Relaxed surfaces of Hf5B8In2 (P-6m2)

Miller indices refer to the conventional cell with roughly a = 3.2 Å, c = 21.6 Å. A slab's termination, or an adsorbate's site, needn't be the most stable one. Unless it was free, the lattice is the bulk crystal's, which may come from another functional.

A (11-24) slab (56 B, 35 Hf and 14 In atoms), relaxed in r2SCAN with the first 45 atoms held:
105
Lattice="5.4755 0 0 0 22.5201 0 0 0 27.9689" pbc="T T F"
Hf 2.738 1.111 11.924
B 1.825 18.194 11.981
B 3.65 18.192 11.98
In 1.825 7.231 12.068
Hf 2.738 12.805 12.051
B 0.913 2.784 12.414
B 4.563 2.773 12.41
B 0.913 14.411 12.521
B 4.563 14.422 12.524
Hf 0 19.857 12.467
Hf 2.738 4.39 12.884
In 1.825 9.964 12.867
Hf 2.738 16.084 13.011
B 1.825 21.521 12.954
B 3.65 21.523 12.954
Hf 0 0.667 13.441
B 0.913 17.748 13.497
B 4.563 17.75 13.498
In 4.563 6.787 13.585
Hf 0 12.361 13.568
B 1.825 2.329 13.928
B 3.65 2.34 13.931
B 1.825 13.978 14.041
B 3.65 13.967 14.038
Hf 2.738 19.414 13.984
Hf 0 3.946 14.401
In 4.563 9.52 14.384
Hf 0 15.64 14.528
B 0.913 21.079 14.472
B 4.563 21.077 14.471
Hf 2.738 0.223 14.958
B 1.825 17.307 15.015
B 3.65 17.305 15.014
In 1.825 6.343 15.102
Hf 2.738 11.917 15.085
B 0.913 1.896 15.448
B 4.563 1.885 15.445
Hf 0 18.97 15.501
B 0.913 13.523 15.555
B 4.563 13.534 15.558
Hf 2.738 3.503 15.918
In 1.825 9.076 15.901
Hf 2.738 15.197 16.045
B 1.825 20.633 15.988
B 3.65 20.635 15.989
Hf 5.453 14.521 7.494
B 1.85 15.812 8.029
B 3.629 15.823 8.037
In 4.661 11.611 8.101
Hf 0.004 17.54 8.465
Hf 2.737 13.82 8.995
B 1.866 19.101 9.029
B 3.609 19.099 9.029
Hf 0.003 20.783 9.406
In 1.837 10.984 9.546
B 0.911 15.408 9.509
B 4.566 15.419 9.515
Hf 2.736 17.029 9.961
B 1.871 22.403 10.007
B 3.605 22.4 10.004
Hf 0.002 1.542 10.388
Hf 0.018 13.352 10.507
B 0.905 18.683 10.472
B 4.569 18.685 10.471
In 4.642 7.667 10.57
Hf 2.738 20.322 10.944
B 1.859 3.206 10.961
B 3.625 3.203 10.955
B 1.828 14.901 11.014
B 3.65 14.887 11.011
In 4.58 10.491 11.105
Hf 0.004 4.666 11.189
B 0.905 21.96 11.43
B 4.572 21.96 11.427
Hf 5.474 16.553 11.519
Hf 5.474 22.275 16.45
B 0.905 16.867 16.539
B 4.572 16.867 16.542
Hf 0.004 11.642 16.78
In 4.58 5.816 16.864
B 1.828 1.406 16.955
B 3.65 1.421 16.958
B 1.859 13.101 17.007
B 3.625 13.105 17.014
Hf 2.738 18.505 17.025
In 4.642 8.641 17.399
Hf 0.018 2.955 17.462
B 0.905 20.145 17.497
B 4.569 20.142 17.498
Hf 0.002 14.766 17.581
B 1.871 16.425 17.962
B 3.605 16.427 17.965
Hf 2.736 21.798 18.008
In 1.837 5.324 18.423
B 0.911 0.899 18.46
B 4.566 0.888 18.454
Hf 0.003 18.045 18.563
B 1.866 19.727 18.94
B 3.609 19.729 18.94
Hf 2.737 2.487 18.974
Hf 0.004 21.287 19.504
B 1.85 0.495 19.94
B 3.629 0.484 19.932
In 4.661 4.696 19.868
Hf 5.453 1.786 20.475
